Relaxed surfaces of Ti4Ga2AlGe5 (I-4m2)

Miller indices refer to the conventional cell with roughly a = 3.7 Å, c = 27.6 Å. A slab's termination, or an adsorbate's site, needn't be the most stable one. Unless it was free, the lattice is the bulk crystal's, which may come from another functional.

A (001) slab (1 Al, 2 Ga, 5 Ge and 4 Ti atoms), relaxed in PBEsol with the first 4 atoms held:
12
Lattice="3.6885 0 0 0 3.6885 0 0 0 26.4174" pbc="T T F"
Ga 1.844 1.844 11.821
Ti 0 0 12.123
Ge 1.844 0 14.226
Al 0 1.844 14.226
Ge 0 0 7.156
Ge 1.844 1.844 7.565
Ti 0 1.844 9.494
Ge 1.844 0 10.025
Ti 1.844 1.844 16.374
Ga 0 0 16.565
Ge 1.844 0 18.562
Ti 0 1.844 18.593

A (116) slab (5 Al, 10 Ga, 25 Ge and 20 Ti atoms), relaxed in PBEsol:
60
Lattice="5.2164 0 0 0 15.822 0 0 0 24.1853" pbc="T T F"
Ga 5.148 2.734 7.291
Ge 1.39 10.377 7.311
Ga 0.001 8.267 7.403
Ge 2.663 13.287 7.441
Al 1.177 5.286 7.533
Ge 3.737 5.366 7.521
Ge 0.043 13.292 7.468
Ge 1.348 0.462 7.63
Ti 2.584 7.937 7.61
Ti 2.593 2.844 7.733
Ti 3.989 15.775 7.709
Ti 3.962 10.774 7.812
Ti 5.214 6.546 9.641
Ge 3.956 8.944 9.647
Ga 2.56 1.25 9.784
Ge 1.294 4.025 9.804
Al 3.905 4.064 9.811
Ge 0.022 12.001 9.778
Ge 2.616 11.993 9.789
Ti 1.344 14.395 9.755
Ti 5.179 1.567 9.877
Ga 2.611 6.729 9.873
Ti 1.317 9.52 9.936
Ge 3.945 14.889 10.078
Ge 1.315 7.668 11.873
Ti 2.596 5.231 12.001
Ti 3.942 13.087 11.998
Ga 5.208 0.018 12.076
Al 1.227 2.752 12.093
Ge 3.836 2.752 12.093
Ga 5.208 5.485 12.109
Ge 0.055 10.663 12.093
Ge 2.669 10.663 12.093
Ti 2.596 0.272 12.185
Ti 3.942 8.238 12.188
Ge 1.315 13.657 12.313
Ge 3.945 6.436 14.108
Ti 1.317 11.806 14.25
Ti 5.179 3.937 14.308
Ga 2.611 14.596 14.312
Al 3.905 1.439 14.375
Ge 1.294 1.479 14.382
Ga 2.56 4.253 14.401
Ti 1.344 6.931 14.43
Ge 0.022 9.325 14.407
Ge 2.616 9.332 14.397
Ge 3.956 12.381 14.539
Ti 5.214 14.779 14.544
Ti 3.962 10.551 16.374
Ti 2.593 2.659 16.452
Ti 3.989 5.55 16.476
Ge 1.348 5.041 16.556
Ti 2.584 13.388 16.576
Ge 3.737 0.137 16.664
Al 1.177 0.217 16.652
Ge 0.043 8.034 16.717
Ge 2.663 8.039 16.744
Ga 0.001 13.058 16.782
Ga 5.148 2.77 16.894
Ge 1.39 10.949 16.874

A (118) slab (5 Al, 10 Ga, 25 Ge and 20 Ti atoms), relaxed in PBEsol with the first 24 atoms held:
60
Lattice="5.2164 0 0 2.6082 17.2613 0 0 0 24.8988" pbc="T T F"
Ge 3.912 17.222 10.467
Al 6.52 17.222 10.467
Ti 5.216 2.424 10.699
Ga 2.608 2.664 10.881
Ge 3.912 4.852 10.904
Ti 1.304 5.394 11.315
Ge 2.608 7.803 11.506
Ge 5.216 7.803 11.506
Ti 6.52 10.212 11.696
Ge 3.912 10.754 12.107
Ga 2.608 12.942 12.13
Ti 5.216 13.182 12.312
Al 3.912 15.645 12.545
Ge 6.52 15.645 12.545
Ti 2.608 0.848 12.777
Ga 5.216 1.088 12.959
Ge 1.304 3.276 12.982
Ti 3.912 3.818 13.393
Ge 2.608 6.227 13.584
Ge 5.216 6.227 13.584
Ti 3.912 8.636 13.774
Ge 6.52 9.177 14.185
Ga 5.216 11.365 14.208
Ti 2.608 11.605 14.39
Ge 4.984 11.627 7.235
Ge 2.566 11.118 7.421
Ti 6.634 13.586 7.83
Ge 3.983 14.064 7.779
Ga 2.556 16.356 7.764
Ti 5.221 16.352 8.23
Al 1.191 1.545 8.39
Ge 3.755 1.621 8.404
Ga 5.186 4.41 8.558
Ti 2.557 4.118 8.773
Ge 1.347 6.519 8.786
Ge 2.538 9.269 9.146
Ti 3.926 6.908 9.323
Ge 5.159 9.438 9.394
Ti 3.977 11.9 9.767
Ge 6.577 12.259 10.028
Ga 5.225 14.497 10.065
Ti 2.632 14.758 10.179
Al 6.514 14.019 14.61
Ge 3.902 14.059 14.629
Ti 2.603 16.492 14.89
Ga 5.196 16.776 14.972
Ge 3.935 1.78 15.143
Ti 1.331 2.201 15.383
Ge 2.634 4.661 15.73
Ti 1.337 7.142 15.747
Ge 5.262 4.657 15.817
Ge 3.981 7.48 16.279
Ti 5.187 9.924 16.336
Ga 2.609 9.612 16.474
Ge 6.375 12.42 16.713
Al 3.804 12.49 16.696
Ti 5.223 14.947 16.839
Ge 1.447 0.096 17.246
Ti 4.081 0.182 17.157
Ga 2.587 14.934 17.323

A (105) slab (8 Al, 16 Ga, 40 Ge and 32 Ti atoms), relaxed in PBEsol with the first 38 atoms held:
96
Lattice="7.377 0 0 -1.8443 16.5573 0 0 0 26.9541" pbc="T T F"
Ge 1.844 10.394 11.372
Ge 5.533 10.394 11.372
Ge 1.844 13.676 11.352
Ge 5.533 13.676 11.352
Ti 1.844 4.376 11.778
Ti 5.533 4.376 11.778
Ti 1.844 7.678 11.771
Ti 5.533 7.678 11.771
Al 1.844 1.602 12.138
Al 5.533 1.602 12.138
Ga 0 15.135 12.331
Ga 3.689 15.135 12.331
Ti 0 12.084 12.505
Ti 3.689 12.084 12.505
Ge 0 6.086 12.924
Ge 3.689 6.086 12.924
Ge 0 9.367 12.904
Ge 3.689 9.367 12.904
Ga 0 3.599 13.477
Ga 3.689 3.599 13.477
Ge 0 0.575 13.67
Ge 3.689 0.575 13.67
Ti 1.844 14.358 14.03
Ti 5.533 14.358 14.03
Ge 1.844 8.34 14.436
Ge 5.533 8.34 14.436
Ge 1.844 11.622 14.415
Ge 5.533 11.622 14.415
Ti 1.844 2.322 14.841
Ti 5.533 2.322 14.841
Ti 1.844 5.623 14.834
Ti 5.533 5.623 14.834
Al 0 16.105 15.201
Al 3.689 16.105 15.201
Ga 0 13.081 15.394
Ga 3.689 13.081 15.394
Ti 0 10.03 15.569
Ti 3.689 10.03 15.569
Ga 0 8.225 7.421
Ge 3.688 4.726 7.54
Ge 0 4.742 7.562
Ti -0.003 1.986 7.995
Ti 3.692 1.992 8
Ge 1.858 12.395 8.224
Ge 5.52 12.39 8.22
Ge 1.843 15.801 8.158
Ge 5.534 15.795 8.166
Ti 1.839 6.493 8.632
Ti 5.538 6.494 8.633
Ti 1.751 9.678 8.848
Ti 5.627 9.678 8.849
Al 1.857 3.728 9.041
Al 5.52 3.73 9.042
Ga 1.845 0.6 9.209
Ga 5.531 0.595 9.209
Ti -0.002 14.194 9.524
Ti 3.691 14.179 9.515
Ge 3.688 8.105 9.655
Ge 3.689 11.429 9.708
Ge 0 11.496 9.722
Ge 0 8.06 9.932
Ga 0 5.574 10.336
Ga 3.688 5.652 10.353
Ge -0.001 2.647 10.582
Ge 3.689 2.646 10.595
Ti 1.845 16.396 10.936
Ti 5.532 16.398 10.936
Ge 3.685 7.291 15.948
Ge 3.688 4.049 16.021
Ge 0 4.059 16.012
Ge 0.004 7.293 15.951
Ga 0 1.547 16.502
Ga 3.688 1.525 16.497
Ge 1.844 15.074 16.724
Ti 1.845 12.273 17.01
Ti 5.532 12.302 17.032
Ge 5.533 15.081 16.957
Ge 1.845 6.218 17.58
Ge 5.533 6.22 17.571
Ge 1.843 9.611 17.61
Ge 5.533 9.59 17.563
Ti 1.831 3.539 17.854
Ti 5.545 3.54 17.855
Ti 1.833 0.311 17.957
Ti 5.543 0.312 17.957
Al 0.067 13.918 18.304
Al 3.622 13.919 18.304
Ti -0.002 7.958 18.442
Ti 3.69 7.957 18.439
Ga -0.02 11.014 18.473
Ga 3.708 11.013 18.471
Ge 0 1.865 18.949
Ge 3.688 1.915 18.943
Ge -0.006 5.385 19.175
Ge 3.696 5.394 19.178
Ga 1.843 15.466 19.394

A (114) slab (5 Al, 10 Ga, 25 Ge and 20 Ti atoms), relaxed in PBEsol with the first 22 atoms held:
60
Lattice="5.2164 0 0 2.6082 14.7079 0 0 0 26.6365" pbc="T T F"
Ga 5.216 1.406 11.375
Ti 2.608 1.687 11.481
Ti 6.52 13.372 11.729
Ge 3.912 14.008 11.971
Ge 2.608 11.008 12.227
Ge 5.216 11.008 12.227
Ge 3.912 8.007 12.484
Ti 6.52 8.643 12.725
Ti 5.216 5.62 12.973
Ga 2.608 5.902 13.08
Ge 1.304 3.191 13.447
Al 3.912 3.191 13.447
Ga 2.608 0.481 13.813
Ti 5.216 0.762 13.92
Ti 3.912 12.447 14.168
Ge 6.52 13.083 14.409
Ge 2.608 10.083 14.666
Ge 5.216 10.083 14.666
Ge 1.304 7.082 14.923
Ti 3.912 7.718 15.164
Ti 2.608 4.695 15.412
Ga 5.216 4.977 15.519
Ge 2.778 12.435 7.153
Ge 5.321 13.025 7.54
Ge 3.905 9.965 7.569
Ga 2.496 7.898 7.91
Ti 6.454 10.423 8.019
Ti 5.1 7.651 8.247
Al 3.748 5.008 8.545
Ge 1.092 5.131 8.52
Ga 2.516 2.441 8.699
Ti 5.184 2.641 9.105
Ge 3.961 0.29 9.352
Ti 3.963 14.327 9.397
Ge 2.567 11.996 9.736
Ge 5.162 11.915 9.828
Ge 6.523 8.91 10.098
Ti 3.875 9.522 10.307
Ti 2.594 6.575 10.465
Ga 5.202 6.763 10.65
Al 1.298 4.131 10.975
Ge 3.898 4.113 10.988
Al 1.308 2.254 15.908
Ge 3.911 2.27 15.898
Ga 2.605 14.336 16.229
Ti 5.206 14.53 16.398
Ti 6.507 11.601 16.555
Ge 3.936 12.172 16.744
Ge 2.592 9.123 17.229
Ti 1.386 6.652 17.388
Ge 5.227 9.046 17.38
Ge 3.954 6.112 17.502
Ti 5.19 3.75 17.791
Ga 2.53 3.938 18.179
Al 3.783 1.35 18.332
Ge 1.133 1.294 18.365
Ti 2.579 13.464 18.623
Ti 3.934 10.818 18.843
Ga 5.224 13.24 18.897
Ge 6.555 11.097 19.293

A (118) slab (10 Al, 20 Ga, 50 Ge and 40 Ti atoms), relaxed in PBEsol:
120
Lattice="5.2164 0 0 0 34.5226 0 0 0 25.0894" pbc="T T F"
Ge 5.004 11.623 7.263
Ge 2.581 11.115 7.438
Ti 1.431 13.593 7.845
Ge 3.993 14.059 7.785
Ga 2.575 16.351 7.76
Ge 1.422 31.299 7.812
Ga 5.176 33.728 7.794
Ti 4.059 31.212 7.899
Ti 0.026 16.353 8.24
Ti 2.594 33.696 8.282
Al 1.181 1.64 8.45
Al 3.818 18.821 8.378
Ge 1.164 18.877 8.378
Ge 3.753 1.687 8.455
Ga 5.196 4.423 8.574
Ga 2.613 21.703 8.56
Ge 1.364 6.54 8.819
Ti 5.199 21.381 8.77
Ge 3.996 23.822 8.755
Ti 2.572 4.152 8.87
Ge 2.558 9.266 9.171
Ge 0.051 26.664 9.165
Ti 1.353 24.133 9.306
Ge 2.65 26.664 9.261
Ti 3.948 6.894 9.365
Ge 5.174 9.431 9.412
Ti 1.322 29.13 9.621
Ti 3.978 11.893 9.793
Ge 3.918 29.524 9.845
Ge 1.368 12.271 10.045
Ga 0.004 14.502 10.079
Ga 2.564 31.818 10.095
Ti 2.626 14.761 10.187
Ti 5.184 32.113 10.184
Ge 3.928 17.223 10.446
Ge 1.268 0.032 10.5
Al 3.883 0.07 10.537
Al 1.326 17.267 10.474
Ti 2.607 19.744 10.651
Ti 5.208 2.504 10.779
Ga 0.001 19.894 10.871
Ge 1.355 22.1 10.922
Ga 2.597 2.676 10.975
Ge 3.965 4.856 10.994
Ti 3.927 22.629 11.232
Ti 1.321 5.375 11.319
Ge 0.013 25.109 11.396
Ge 2.633 25.103 11.42
Ge 0.033 7.812 11.534
Ge 2.639 7.807 11.542
Ti 1.343 10.211 11.679
Ti 3.938 27.491 11.663
Ge 1.314 27.945 11.974
Ga 5.195 30.149 12.019
Ge 3.926 10.702 12.113
Ga 2.616 12.933 12.17
Ti 2.592 30.397 12.224
Ti 5.216 13.164 12.314
Ge 1.256 15.645 12.545
Al 3.865 15.645 12.545
Al 1.249 32.907 12.545
Ge 3.854 32.907 12.545
Ti 5.216 18.127 12.776
Ti 2.592 0.894 12.865
Ga 2.616 18.358 12.919
Ge 3.926 20.589 12.976
Ga 5.195 1.142 13.07
Ge 1.314 3.346 13.116
Ti 3.938 3.8 13.427
Ti 1.343 21.08 13.411
Ge 2.639 23.484 13.547
Ge 0.033 23.479 13.555
Ge 0.013 6.182 13.694
Ge 2.633 6.188 13.669
Ti 1.321 25.916 13.77
Ti 3.927 8.662 13.858
Ge 3.965 26.435 14.095
Ga 2.597 28.615 14.115
Ge 1.355 9.191 14.168
Ga 0.001 11.397 14.219
Ti 5.208 28.787 14.311
Ti 2.607 11.547 14.438
Al 1.326 14.024 14.616
Ge 3.928 14.068 14.644
Al 3.883 31.221 14.552
Ge 1.268 31.259 14.589
Ti 2.626 16.53 14.903
Ti 5.184 33.701 14.906
Ga 0.004 16.789 15.011
Ge 1.368 19.02 15.045
Ga 2.564 33.996 14.994
Ge 3.918 1.767 15.245
Ti 3.978 19.398 15.297
Ti 1.322 2.161 15.468
Ge 5.174 21.86 15.677
Ti 3.948 24.397 15.724
Ge 2.65 4.627 15.829
Ti 1.353 7.158 15.783
Ge 0.051 4.627 15.924
Ge 2.558 22.025 15.919
Ti 2.572 27.139 16.22
Ge 3.996 7.469 16.335
Ti 5.199 9.91 16.32
Ge 1.364 24.751 16.27
Ga 2.613 9.588 16.529
Ga 5.196 26.868 16.516
Ge 3.753 29.604 16.634
Al 1.181 29.651 16.64
Ge 1.164 12.414 16.712
Al 3.818 12.47 16.712
Ti 0.026 14.938 16.85
Ti 2.594 32.118 16.808
Ti 4.059 0.079 17.19
Ti 1.431 17.698 17.245
Ga 2.575 14.94 17.33
Ge 3.993 17.232 17.305
Ga 5.176 32.085 17.296
Ge 1.422 34.515 17.277
Ge 2.581 20.176 17.652
Ge 5.004 19.668 17.826

A (114) slab (10 Al, 20 Ga, 50 Ge and 40 Ti atoms), relaxed in PBEsol:
120
Lattice="5.2164 0 0 0 29.4157 0 0 0 26.8932" pbc="T T F"
Ge 2.759 12.526 7.35
Ge 1.361 24.645 7.529
Ge 3.923 10.011 7.676
Ge 0.126 12.876 7.661
Ga 0.03 22.491 7.941
Ga 2.514 7.895 7.968
Ti 3.964 24.931 7.979
Ti 1.263 10.414 8.124
Ti 2.6 22.281 8.236
Ti 5.118 7.709 8.344
Al 1.201 19.715 8.535
Ge 3.755 19.771 8.516
Al 3.747 5.113 8.583
Ge 1.093 5.197 8.575
Ga 2.519 2.537 8.682
Ga 5.169 17.145 8.675
Ti 5.179 2.71 9.101
Ti 2.617 17.303 9.116
Ge 3.944 0.324 9.3
Ge 1.373 14.942 9.321
Ti 3.983 14.286 9.416
Ge 0.025 26.786 9.352
Ge 2.612 26.703 9.494
Ti 1.375 29.172 9.451
Ge 2.607 11.947 9.878
Ge 5.204 11.877 10
Ge 3.967 23.583 10.087
Ge 1.336 8.92 10.209
Ti 1.317 24.157 10.249
Ti 3.905 9.509 10.429
Ti 0.011 21.235 10.48
Ti 2.602 6.608 10.572
Ga 2.626 21.427 10.649
Ga 5.204 6.805 10.746
Al 1.289 4.176 11.009
Ge 3.895 4.152 11.006
Ge 1.309 18.788 10.971
Al 3.925 18.813 10.983
Ga 5.169 1.383 11.327
Ti 2.574 1.724 11.38
Ga 2.608 16.033 11.361
Ti 0.011 16.371 11.409
Ti 3.954 28.112 11.627
Ti 1.35 13.39 11.803
Ge 1.337 28.7 11.923
Ge 3.961 13.98 12.02
Ge 2.66 25.747 12.011
Ge 0.047 25.77 11.978
Ge 0.045 10.962 12.43
Ge 2.646 10.975 12.378
Ge 1.331 22.698 12.459
Ge 3.923 8.009 12.629
Ti 3.942 23.324 12.682
Ti 1.323 8.628 12.849
Ti 5.21 5.619 13.047
Ti 2.621 20.316 12.985
Ga 2.607 5.874 13.136
Ga 0.019 20.576 13.062
Ge 1.225 3.191 13.447
Al 3.835 3.191 13.447
Al 1.261 17.899 13.447
Ge 3.866 17.899 13.447
Ga 2.607 0.508 13.758
Ti 5.21 0.763 13.846
Ga 0.019 15.222 13.831
Ti 2.621 15.482 13.908
Ti 1.323 27.171 14.045
Ti 3.942 12.475 14.212
Ge 3.923 27.79 14.264
Ge 1.331 13.101 14.434
Ge 0.045 24.836 14.463
Ge 2.646 24.823 14.515
Ge 0.047 10.029 14.915
Ge 2.66 10.051 14.882
Ge 3.961 21.818 14.873
Ge 1.337 7.099 14.97
Ti 1.35 22.408 15.09
Ti 3.954 7.686 15.266
Ti 2.574 4.659 15.513
Ti 0.011 19.427 15.485
Ga 2.608 19.765 15.532
Ga 5.169 4.999 15.566
Al 1.289 2.207 15.885
Ge 3.895 2.231 15.887
Ge 1.309 17.011 15.923
Al 3.925 16.985 15.91
Ga 5.204 28.993 16.147
Ga 2.626 14.372 16.244
Ti 2.602 29.19 16.321
Ti 0.011 14.563 16.413
Ti 3.905 26.289 16.464
Ti 1.317 11.641 16.644
Ge 1.336 26.878 16.684
Ge 3.967 12.215 16.807
Ge 5.204 23.921 16.893
Ge 2.607 23.852 17.015
Ti 1.375 6.627 17.442
Ge 2.612 9.095 17.399
Ge 0.025 9.013 17.541
Ti 3.983 21.512 17.477
Ge 3.944 6.058 17.593
Ge 1.373 20.857 17.572
Ti 5.179 3.672 17.792
Ti 2.617 18.496 17.777
Ga 2.519 3.846 18.211
Ga 5.169 18.654 18.218
Ge 1.093 1.186 18.318
Al 3.747 1.27 18.31
Ge 3.755 16.027 18.377
Al 1.201 16.083 18.358
Ti 5.118 28.089 18.549
Ti 2.6 13.517 18.657
Ti 1.263 25.385 18.769
Ti 3.964 10.868 18.914
Ga 2.514 27.904 18.926
Ga 0.03 13.307 18.952
Ge 0.126 22.923 19.232
Ge 3.923 25.788 19.217
Ge 1.361 11.153 19.365
Ge 2.759 23.273 19.544
